Relaxed point defects in ZrSi2O6 (C2/c)

Each is one defect in a periodic cell, named by the atoms that it adds and removes. Nearby atoms may have rearranged, and its site needn't be the most stable one. Unless it was free, the lattice is the bulk crystal's, which may come from another functional.

One interstitial Fe atom (FeO48Si16Zr8, charge +2, atomic moments summing to 3.9 μB), loosely relaxed in r2SCAN:
73
Lattice="-9.9006 0 0.0098 -1.7624 9.2017 5.076 1.7624 9.2017 -5.076" pbc="T T T"
O -4.764 9.196 -4.849
O -7.239 8.434 -4.306
Si -1.602 8.415 -3.865
Zr 1.322 10.312 -3.809
Si -5.653 8.417 -3.744
O -5.144 6.9 -3.606
O -0.185 11.542 -3.557
O -0.016 8.432 -3.304
O -2.49 9.196 -2.761
O -0.62 4.626 -2.309
O -5.608 9.155 -2.316
O -0.615 13.834 -2.296
O -3.109 5.181 -1.8
O -8.101 6.791 -1.764
O -8.08 9.771 -1.814
O -3.087 14.446 -1.776
O -2.992 11.474 -1.487
Si -7.456 5.329 -1.339
Si -2.507 9.948 -1.335
Zr -4.527 12.711 -1.291
Si -7.436 14.533 -1.34
Zr -4.491 3.509 -1.241
Si -1.582 5.33 -1.191
Zr 0.356 8.183 -1.183
Si -6.532 9.925 -1.226
Si -1.561 14.53 -1.193
O -6.023 11.45 -1.111
O -6.027 2.273 -1.045
O -1.074 6.857 -1.022
O -5.931 5.245 -0.757
O -0.916 15.994 -0.771
O -0.958 9.818 -0.729
O -5.908 14.384 -0.731
O -8.403 4.634 -0.235
O -3.443 9.202 -0.241
O -8.398 13.832 -0.221
O -1.504 4.585 0.237
O -6.468 9.226 0.226
O -1.496 13.886 0.323
O -3.994 13.182 0.719
O -3.993 4.016 0.752
O -8.937 8.602 0.752
O -8.834 2.343 1.025
O -3.881 6.955 1.103
O -8.832 11.549 1.066
O -3.874 16.1 1.074
Si -8.329 3.872 1.203
Si -3.397 8.487 1.202
Si -8.289 13.052 1.191
Si -2.452 3.87 1.342
Zr -5.39 5.695 1.272
Si -7.383 8.487 1.34
Zr -0.44 10.314 1.267
Zr -5.391 14.853 1.273
Fe -0.44 15.716 1.266
O -6.899 6.955 1.442
Si -2.491 13.053 1.354
O -1.947 11.55 1.475
O -6.788 4.018 1.793
O -1.843 8.603 1.79
O -6.787 13.183 1.826
O -9.285 13.882 2.223
O -9.278 4.585 2.309
O -4.311 9.227 2.317
O -7.337 9.204 2.783
O -9.822 9.819 3.271
O -9.705 6.858 3.566
Zr -11.136 8.184 3.725
O -4.758 11.45 3.655
Si -4.248 9.925 3.769
Si -8.273 9.949 3.877
O -2.7 9.772 4.357
O -5.172 9.153 4.859

One interstitial Fe atom (FeO48Si16Zr8, charge +4, atomic moments summing to 3.8 μB), loosely relaxed in r2SCAN:
73
Lattice="-9.9006 0 0.0098 -1.7624 9.2017 5.076 1.7624 9.2017 -5.076" pbc="T T T"
O -4.668 9.053 -4.807
O -7.21 8.344 -4.26
Si -1.507 8.338 -3.906
Zr -8.468 10.41 -3.872
Si -5.611 8.364 -3.689
Fe -8.461 6.728 -3.555
O -0.087 11.601 -3.556
O -5.143 6.856 -3.482
O 0.141 8.178 -3.418
O -1.992 9.101 -2.536
O -0.595 4.75 -2.435
O -5.635 9.181 -2.307
O -0.565 13.951 -2.336
O -8.14 9.84 -1.877
O -3.093 5.171 -1.817
O -8.106 7.019 -1.681
O -3.094 11.445 -1.681
O -3.018 14.449 -1.71
Si -7.447 14.42 -1.393
Zr -4.544 3.499 -1.274
Si -6.591 9.98 -1.262
Si -2.503 10.033 -1.279
Zr -4.566 12.725 -1.284
Si -1.55 5.36 -1.247
Zr 0.075 8.457 -1.231
O -6.082 11.501 -1.181
Si -1.496 14.346 -1.071
O -1.055 6.895 -1.033
O -5.927 14.387 -0.752
O -5.878 5.299 -0.705
Si -7.369 5.956 -0.623
O -1.02 10.093 -0.524
O -8.358 13.497 -0.426
O -0.834 15.753 -0.366
O -8.387 4.773 -0.243
O -3.454 9.26 -0.226
O -1.444 4.617 0.183
O -6.553 9.34 0.224
O -1.527 13.346 0.185
O -9.056 8.71 0.684
O -4.068 13.122 0.734
O -3.935 4.062 0.757
O -7.098 6.87 0.804
O -8.71 2.371 0.882
O -3.921 16.105 1.021
Si -8.283 3.912 1.14
O -3.983 7.073 1.145
Si -8.397 13.207 1.143
Si -7.509 8.461 1.176
Si -3.447 8.591 1.244
Si -2.357 3.928 1.32
Zr -5.204 5.597 1.336
Zr -5.408 14.828 1.28
Si -2.568 12.939 1.386
Zr -0.545 10.408 1.499
O -9.119 11.824 1.475
O -9.33 14.475 1.741
O -6.761 4.105 1.781
O -2.195 11.426 1.787
O -1.898 8.583 1.86
O -6.928 13.279 1.859
O -9.274 4.569 2.22
O -4.358 9.329 2.352
O -7.382 8.796 2.746
O -9.776 9.632 3.369
O -9.791 6.727 3.607
O -4.7 11.549 3.725
Zr -11.162 8.077 3.755
Si -4.223 10.015 3.805
Si -8.17 9.707 3.869
O -7.586 11.205 3.929
O -2.674 9.737 4.373
O -5.128 9.236 4.931

One interstitial Fe atom (FeO48Si16Zr8, atomic moments summing to 2.1 μB), loosely relaxed in r2SCAN:
73
Lattice="-9.9006 0 0.0098 -1.7624 9.2017 5.076 1.7624 9.2017 -5.076" pbc="T T T"
O -4.602 9.211 -4.841
O -7.039 8.637 -4.269
Si -1.757 8.514 -3.922
Fe 1.323 7.336 -3.81
Zr 1.323 10.267 -3.81
Si -5.498 8.515 -3.688
O -5.065 6.976 -3.516
O -0.167 11.587 -3.545
O -0.216 8.637 -3.341
O -2.652 9.213 -2.769
O -0.619 4.488 -2.326
O -5.508 9.276 -2.27
O -0.621 13.916 -2.332
O -3.084 5.179 -1.827
O -7.935 6.789 -1.804
O -8.045 9.838 -1.791
O -3.113 14.401 -1.781
Si -7.437 5.299 -1.37
Zr 0.435 8.149 -1.351
O -3.048 11.431 -1.444
Zr -4.494 3.523 -1.26
Si -2.532 9.911 -1.31
Zr -4.525 12.725 -1.271
Si -7.482 14.492 -1.283
Si -1.535 5.289 -1.247
O -1.005 6.802 -1.17
Si -6.516 9.973 -1.197
Si -1.581 14.501 -1.161
O -5.971 2.23 -1.087
O -6.045 11.501 -1.027
O -5.905 5.2 -0.75
O -0.985 9.77 -0.751
O -5.934 14.382 -0.704
O -1.083 15.991 -0.73
O -8.397 4.718 -0.197
O -3.442 9.143 -0.211
O -8.4 13.694 -0.202
O -1.493 4.619 0.218
O -6.449 9.213 0.224
O -1.507 13.641 0.206
O -3.974 4.008 0.737
O -8.925 8.545 0.7
O -3.998 13.164 0.733
O -8.85 2.387 1.013
O -3.952 16.177 0.984
O -3.901 6.928 1.123
O -8.809 11.422 1.075
Si -8.356 3.901 1.209
Si -3.386 8.448 1.244
Si -8.314 12.945 1.227
Si -2.425 3.899 1.336
Zr -5.391 5.654 1.273
Si -7.394 8.448 1.299
Zr -0.439 10.171 1.266
Si -2.466 12.944 1.319
Zr -5.39 14.848 1.273
O -6.879 6.928 1.423
O -1.971 11.421 1.468
O -6.807 4.009 1.81
O -1.854 8.545 1.842
O -6.783 13.165 1.813
O -9.288 4.619 2.328
O -4.331 9.215 2.316
O -9.274 13.638 2.341
O -7.338 9.146 2.752
O -9.795 9.77 3.292
O -4.737 11.5 3.57
O -9.774 6.803 3.711
Si -4.264 9.973 3.739
Zr -11.215 8.149 3.892
Si -8.248 9.911 3.852
O -2.736 9.839 4.333
O -5.272 9.273 4.811

One interstitial Fe atom (FeO48Si16Zr8, charge -2, atomic moments summing to 3.6 μB), loosely relaxed in r2SCAN:
73
Lattice="-9.9006 0 0.0098 -1.7624 9.2017 5.076 1.7624 9.2017 -5.076" pbc="T T T"
O -4.614 9.204 -4.836
O -7.037 8.653 -4.228
Si -1.838 8.448 -3.993
Fe -8.545 7.325 -3.844
Si -5.493 8.516 -3.663
Zr 1.228 10.151 -3.682
O -5.129 6.969 -3.461
O -0.294 8.458 -3.463
O -0.244 11.544 -3.516
O -2.648 9.201 -2.79
O -0.574 4.51 -2.302
O -0.624 13.883 -2.33
O -5.445 9.293 -2.247
O -7.919 6.805 -1.823
O -3.102 14.416 -1.792
O -2.981 5.276 -1.717
O -7.928 9.92 -1.676
Zr -9.383 8.289 -1.451
O -3.052 11.438 -1.46
Zr -4.425 3.623 -1.383
Si -7.446 5.309 -1.396
Si -2.53 9.918 -1.343
Si -7.474 14.525 -1.3
Si -1.436 5.341 -1.178
Zr -4.508 12.783 -1.244
Si -1.572 14.489 -1.167
O -5.957 2.251 -1.094
O -0.88 6.824 -1.08
Si -6.412 9.98 -1.128
O -5.934 11.495 -0.922
O -5.905 5.228 -0.794
O -0.985 9.795 -0.777
O -1.059 15.971 -0.751
O -5.942 14.365 -0.721
O -8.457 13.741 -0.254
O -8.369 4.69 -0.209
O -3.421 9.154 -0.214
O -1.531 13.633 0.207
O -1.445 4.575 0.255
O -6.378 9.175 0.273
O -3.982 4.031 0.746
O -8.908 8.576 0.713
O -4.001 13.154 0.781
O -4.108 16.16 0.891
O -8.935 11.443 0.978
O -8.894 2.376 1.066
O -3.93 6.934 1.099
Si -8.373 3.867 1.208
Zr -5.394 5.618 1.24
Si -3.397 8.444 1.239
Si -8.398 12.94 1.153
Si -2.441 3.866 1.329
Si -7.39 8.438 1.317
Zr -0.464 10.125 1.266
O -6.884 6.911 1.432
Si -2.467 12.948 1.357
Zr -5.499 14.746 1.398
O -1.976 11.422 1.491
O -6.866 13.034 1.683
O -6.814 4.002 1.819
O -1.869 8.52 1.844
O -9.279 4.661 2.306
O -4.335 9.209 2.314
O -9.3 13.655 2.306
O -7.339 9.138 2.768
O -9.784 9.787 3.294
O -4.698 11.516 3.516
O -9.757 6.841 3.703
Si -4.265 9.986 3.738
Zr -11.216 8.189 3.931
Si -8.23 9.949 3.866
O -2.746 9.816 4.325
O -5.316 9.305 4.783

One interstitial Fe atom (FeO48Si16Zr8, charge -4, atomic moments summing to 3.5 μB), loosely relaxed in r2SCAN:
73
Lattice="-9.9006 0 0.0098 -1.7624 9.2017 5.076 1.7624 9.2017 -5.076" pbc="T T T"
O -4.609 9.177 -4.822
O -6.936 8.383 -4.153
Si -1.814 8.526 -3.97
Zr -8.476 10.093 -3.918
Fe 1.253 7.539 -3.671
Si -5.41 8.432 -3.605
O -0.027 11.553 -3.514
O -4.876 6.96 -3.375
O -0.292 8.699 -3.395
O -2.682 9.221 -2.783
O -0.569 4.575 -2.268
O -0.581 13.871 -2.284
O -5.479 9.304 -2.239
O -3.084 5.166 -1.766
O -8.013 6.758 -1.754
O -8.022 9.885 -1.738
O -3.097 14.389 -1.748
Si -7.525 5.275 -1.405
Zr 0.432 8.206 -1.433
O -3.057 11.465 -1.445
Si -7.576 14.532 -1.364
Si -2.566 9.961 -1.328
Zr -4.564 3.65 -1.17
Si -1.551 5.34 -1.194
Si -6.507 10.004 -1.172
Zr -4.556 12.868 -1.171
Si -1.566 14.527 -1.167
O -1.086 6.863 -1.094
O -5.999 2.237 -1.031
O -6.014 11.517 -0.954
O -5.998 5.273 -0.85
O -1.018 9.807 -0.758
O -6.035 14.478 -0.803
O -1.144 16.037 -0.832
O -8.417 4.613 -0.225
O -3.464 9.162 -0.23
O -8.428 13.683 -0.243
O -6.442 9.21 0.243
O -1.468 13.712 0.24
O -1.47 4.625 0.254
O -8.909 8.515 0.717
O -3.876 3.876 0.84
O -3.884 13.056 0.857
O -3.941 16.179 0.924
O -8.721 2.288 0.99
O -3.86 6.899 1.049
O -8.784 11.411 1.051
Si -8.322 3.816 1.201
Zr -5.325 5.526 1.177
Si -3.4 8.429 1.212
Si -8.307 12.943 1.189
Zr -5.302 14.712 1.19
Si -7.373 8.403 1.311
Zr -10.297 10.106 1.266
Si -2.328 3.822 1.392
O -6.838 6.914 1.443
Si -2.351 12.982 1.394
O -1.789 11.493 1.56
O -6.783 4.003 1.769
O -1.882 8.612 1.801
O -6.789 13.173 1.762
O -9.304 4.539 2.288
O -4.406 9.151 2.27
O -9.31 13.614 2.296
O -7.361 9.156 2.756
O -9.793 9.795 3.317
O -4.89 11.498 3.429
O -9.904 6.801 3.605
Si -4.384 10.013 3.651
Si -8.25 9.917 3.886
Zr -1.427 8.288 3.977
O -2.864 9.96 4.194
O -5.358 9.303 4.768

One interstitial Fe atom (FeO48Si16Zr8, charge -3, atomic moments summing to 4.4 μB), loosely relaxed in r2SCAN:
73
Lattice="-9.9006 0 0.0098 -1.7624 9.2017 5.076 1.7624 9.2017 -5.076" pbc="T T T"
O -4.554 9.158 -4.794
O -7.03 8.645 -4.263
Si -1.864 8.479 -3.995
Fe 1.31 7.385 -3.806
Si -5.514 8.486 -3.671
Zr 1.248 10.117 -3.7
O -5.16 6.935 -3.46
O -0.233 11.539 -3.532
O -0.331 8.481 -3.445
O -2.663 9.25 -2.8
O -0.568 4.534 -2.314
O -0.616 13.893 -2.338
O -5.468 9.249 -2.245
O -7.907 6.817 -1.78
O -3.084 14.434 -1.798
O -2.973 5.291 -1.727
O -7.928 9.941 -1.664
O -3.016 11.485 -1.476
Zr -4.397 3.634 -1.378
Si -7.455 5.315 -1.39
Zr -9.398 8.313 -1.425
Si -2.512 9.954 -1.347
Si -7.484 14.528 -1.303
Si -1.428 5.354 -1.182
Zr -4.496 12.79 -1.237
Si -1.546 14.526 -1.166
O -0.882 6.832 -1.071
Si -6.413 9.948 -1.117
O -5.838 2.231 -1.007
O -5.875 11.443 -0.892
O -5.911 5.206 -0.792
O -0.99 9.792 -0.786
O -1.028 15.997 -0.765
O -5.948 14.355 -0.728
O -3.479 9.222 -0.254
O -8.366 4.681 -0.198
O -8.453 13.754 -0.237
O -1.441 4.572 0.244
O -1.53 13.641 0.198
O -6.393 9.126 0.277
O -3.965 4.041 0.743
O -8.923 8.557 0.763
O -3.994 13.171 0.784
O -4.148 16.195 0.886
O -4.057 6.965 0.974
O -8.943 11.432 0.996
O -8.879 2.354 1.056
Si -8.38 3.845 1.212
Zr -5.425 5.59 1.243
Si -3.47 8.446 1.163
Si -8.416 12.912 1.159
Si -2.426 3.86 1.331
Si -7.406 8.417 1.345
Zr -0.513 10.049 1.382
Si -2.454 12.95 1.354
Zr -5.506 14.749 1.381
O -6.918 6.883 1.472
O -2.006 11.422 1.522
O -1.952 8.392 1.727
O -6.875 13.037 1.697
O -6.824 3.975 1.83
O -9.287 4.631 2.315
O -4.357 9.209 2.287
O -9.302 13.662 2.313
O -7.301 9.13 2.791
O -9.691 9.86 3.407
O -4.673 11.523 3.494
O -9.736 6.849 3.66
Si -4.258 9.986 3.71
Zr -11.159 8.274 3.79
Si -8.142 9.946 3.926
O -2.738 9.806 4.283
O -5.308 9.321 4.77

One interstitial Fe atom (FeO48Si16Zr8, charge -1, atomic moments summing to 2.9 μB), loosely relaxed in r2SCAN:
73
Lattice="-9.9006 0 0.0098 -1.7624 9.2017 5.076 1.7624 9.2017 -5.076" pbc="T T T"
O -4.608 9.2 -4.815
O -6.97 8.479 -4.133
Si -1.758 8.513 -3.952
Zr -8.504 10.155 -3.943
Fe 1.297 7.315 -3.763
Si -5.436 8.491 -3.611
O -0.149 11.557 -3.603
O -4.942 6.98 -3.393
O -0.22 8.634 -3.381
O -2.648 9.199 -2.783
O -0.608 4.499 -2.337
O -0.619 13.892 -2.344
O -5.459 9.317 -2.226
O -3.07 5.162 -1.825
O -7.931 6.792 -1.776
O -8.04 9.829 -1.79
O -3.098 14.4 -1.779
O -3.067 11.42 -1.461
Si -7.446 5.304 -1.352
Zr 0.443 8.187 -1.384
Zr -4.524 3.538 -1.255
Si -2.533 9.905 -1.325
Zr -4.532 12.729 -1.274
Si -7.497 14.548 -1.28
Si -1.522 5.297 -1.245
O -0.998 6.811 -1.179
Si -6.529 9.989 -1.193
Si -1.555 14.501 -1.168
O -5.991 2.237 -1.046
O -6.058 11.521 -1.009
O -0.99 9.783 -0.758
O -5.913 5.211 -0.734
O -5.937 14.39 -0.696
O -1.081 15.989 -0.717
O -8.401 4.723 -0.179
O -3.438 9.131 -0.227
O -8.404 13.723 -0.195
O -1.484 4.623 0.215
O -6.458 9.238 0.238
O -1.49 13.626 0.195
O -3.965 4.005 0.726
O -8.924 8.542 0.705
O -3.98 13.154 0.725
O -8.803 2.373 0.998
O -3.929 16.167 0.956
O -3.867 6.904 1.092
O -8.829 11.436 1.078
Si -8.358 3.891 1.224
Si -3.375 8.434 1.23
Si -8.327 12.957 1.224
Si -2.402 3.856 1.325
Zr -5.371 5.658 1.284
Si -7.395 8.463 1.31
Zr -0.447 10.146 1.277
Si -2.449 12.943 1.313
Zr -5.354 14.829 1.27
O -6.846 6.953 1.445
O -1.964 11.422 1.468
O -6.8 4.021 1.815
O -1.858 8.567 1.829
O -6.796 13.179 1.813
O -9.277 4.619 2.347
O -4.403 9.157 2.261
O -9.277 13.642 2.358
O -7.365 9.167 2.763
O -9.809 9.807 3.323
O -4.851 11.477 3.453
O -9.77 6.848 3.733
Si -4.362 9.962 3.662
Si -8.266 9.915 3.887
Zr -11.277 8.272 4.004
O -2.845 9.902 4.208
O -5.332 9.269 4.778

One interstitial Fe atom (FeO48Si16Zr8, charge +1, atomic moments summing to 3 μB), loosely relaxed in r2SCAN:
73
Lattice="-9.9006 0 0.0098 -1.7624 9.2017 5.076 1.7624 9.2017 -5.076" pbc="T T T"
O -4.701 9.203 -4.843
O -7.18 8.586 -4.266
Si -1.656 8.473 -3.893
Fe 1.323 7.02 -3.812
Zr 1.323 10.391 -3.808
Si -5.598 8.473 -3.716
O -5.13 6.94 -3.573
O -0.177 11.612 -3.54
O -0.074 8.585 -3.342
O -2.554 9.203 -2.766
O -0.623 4.513 -2.322
O -5.549 9.216 -2.29
O -0.618 13.916 -2.326
O -3.096 5.182 -1.822
O -7.972 6.793 -1.773
O -8.057 9.796 -1.839
O -3.113 14.41 -1.781
O -3.026 11.438 -1.46
Si -7.433 5.303 -1.364
Zr -4.497 3.515 -1.258
Zr 0.416 8.136 -1.283
Si -2.509 9.92 -1.317
Zr -4.521 12.716 -1.274
Si -7.466 14.503 -1.287
Si -1.552 5.299 -1.244
Si -6.526 9.952 -1.218
Si -1.586 14.506 -1.169
O -5.991 2.236 -1.073
O -1.024 6.819 -1.146
O -6.05 11.483 -1.083
O -5.906 5.209 -0.751
O -1.047 15.996 -0.764
O -0.959 9.777 -0.745
O -5.922 14.385 -0.71
O -8.401 4.717 -0.205
O -3.429 9.159 -0.221
O -8.395 13.718 -0.209
O -1.495 4.629 0.222
O -6.474 9.229 0.22
O -1.51 13.691 0.228
O -3.984 4.024 0.737
O -8.938 8.554 0.715
O -4.006 13.167 0.73
O -8.841 2.412 1.009
O -3.887 16.142 1.042
O -3.893 6.942 1.12
O -8.803 11.446 1.073
Si -8.336 3.935 1.212
Si -3.383 8.463 1.232
Si -8.301 12.968 1.221
Si -2.445 3.933 1.333
Zr -5.391 5.676 1.272
Si -7.398 8.462 1.312
Zr -0.44 10.222 1.266
Si -2.478 12.968 1.323
Zr -5.39 14.862 1.272
O -6.888 6.941 1.425
O -1.976 11.447 1.468
O -6.797 4.026 1.808
O -1.842 8.555 1.829
O -6.774 13.167 1.815
O -9.287 4.631 2.323
O -4.306 9.231 2.323
O -9.271 13.686 2.318
O -7.351 9.158 2.764
O -9.821 9.778 3.287
O -4.731 11.483 3.627
O -9.756 6.821 3.689
Zr -11.196 8.138 3.827
Si -4.254 9.953 3.762
Si -8.272 9.92 3.86
O -2.722 9.799 4.383
O -5.231 9.215 4.833

One interstitial Fe atom (FeO48Si16Zr8, charge +3, atomic moments summing to 4.8 μB), loosely relaxed in r2SCAN:
73
Lattice="-9.9006 0 0.0098 -1.7624 9.2017 5.076 1.7624 9.2017 -5.076" pbc="T T T"
O -4.877 9.12 -4.897
O -7.308 8.287 -4.286
Si -1.636 8.373 -3.915
Zr -8.576 10.39 -3.793
Si -5.683 8.338 -3.739
O -5.16 6.839 -3.578
O -0.197 11.553 -3.494
O -0.008 8.293 -3.361
O -2.463 9.186 -2.804
O -5.636 9.129 -2.348
O -0.635 4.567 -2.222
O -0.633 13.832 -2.207
O -8.161 6.677 -1.975
O -3.113 5.176 -1.758
O -8.089 9.72 -1.842
O -3.101 14.479 -1.751
O -2.976 11.47 -1.529
Si -7.487 5.24 -1.376
Si -2.493 9.946 -1.377
Zr -4.52 12.702 -1.294
Si -7.455 14.527 -1.289
Zr -4.49 3.502 -1.194
Si -6.537 9.908 -1.24
Si -1.587 14.62 -1.177
Si -1.595 5.308 -1.131
Zr 0.362 8.146 -1.13
O -6.016 11.427 -1.133
O -6.005 2.246 -0.969
O -1.059 6.835 -1.003
O -5.964 5.249 -0.76
O -0.929 9.783 -0.791
O -0.934 16.109 -0.836
O -5.923 14.354 -0.701
O -3.427 9.2 -0.283
O -8.448 4.736 -0.179
O -8.415 13.887 -0.125
O -6.467 9.196 0.204
O -1.521 4.609 0.318
O -1.507 14.184 0.446
O -3.942 13.203 0.71
O -4.003 4.027 0.803
O -8.927 8.568 0.757
O -8.694 11.456 0.927
O -8.844 2.383 1.005
O -3.892 16.064 1.048
O -3.887 6.981 1.122
Si -8.352 3.922 1.232
Si -3.388 8.511 1.173
Zr -10.288 10.359 1.199
Si -8.253 12.977 1.212
Fe -0.561 16.006 1.175
Zr -5.403 5.709 1.268
O -1.809 11.679 1.326
Zr -5.399 14.795 1.301
Si -2.473 3.887 1.414
Si -7.365 8.488 1.351
Si -2.453 13.141 1.378
O -6.904 6.957 1.474
O -1.818 8.637 1.735
O -6.807 4.046 1.81
O -6.749 13.133 1.848
O -4.264 9.295 2.289
O -9.287 13.575 2.333
O -9.314 4.562 2.368
O -7.327 9.22 2.782
O -9.812 9.878 3.216
O -9.718 6.856 3.575
Zr -11.077 8.248 3.629
O -4.735 11.465 3.71
Si -4.217 9.943 3.762
Si -8.275 9.949 3.874
O -2.668 9.79 4.374
O -5.137 9.12 4.822
